Relaxed surfaces of BaSiC3 (P6/mmm)

Miller indices refer to the conventional cell with roughly a = 4.3 Å, c = 10.1 Å. A slab's termination, or an adsorbate's site, needn't be the most stable one. Unless it was free, the lattice is the bulk crystal's, which may come from another functional.

A (0001) slab (4 Ba, 12 C and 4 Si atoms), relaxed in r2SCAN with the first 10 atoms held:
20
Lattice="4.3005 0 0 -2.1503 3.7244 0 0 0 33.4485" pbc="T T F"
Ba 0 0 12.604
C 1.433 0 15.351
C 2.867 0 15.351
C -0.717 1.241 15.351
C 0.717 1.241 15.351
C -1.434 2.483 15.351
C 1.434 2.483 15.351
Ba 0 0 18.098
Si 2.15 1.241 20.45
Si 0 2.483 20.45
Ba 0 0 7.964
Si 2.15 1.241 10.255
Si 0 2.483 10.255
Ba 0 0 22.788
C 1.433 0 25.574
C 2.867 0 25.574
C -0.717 1.241 25.574
C 0.717 1.241 25.574
C -1.434 2.483 25.574
C 1.434 2.483 25.574
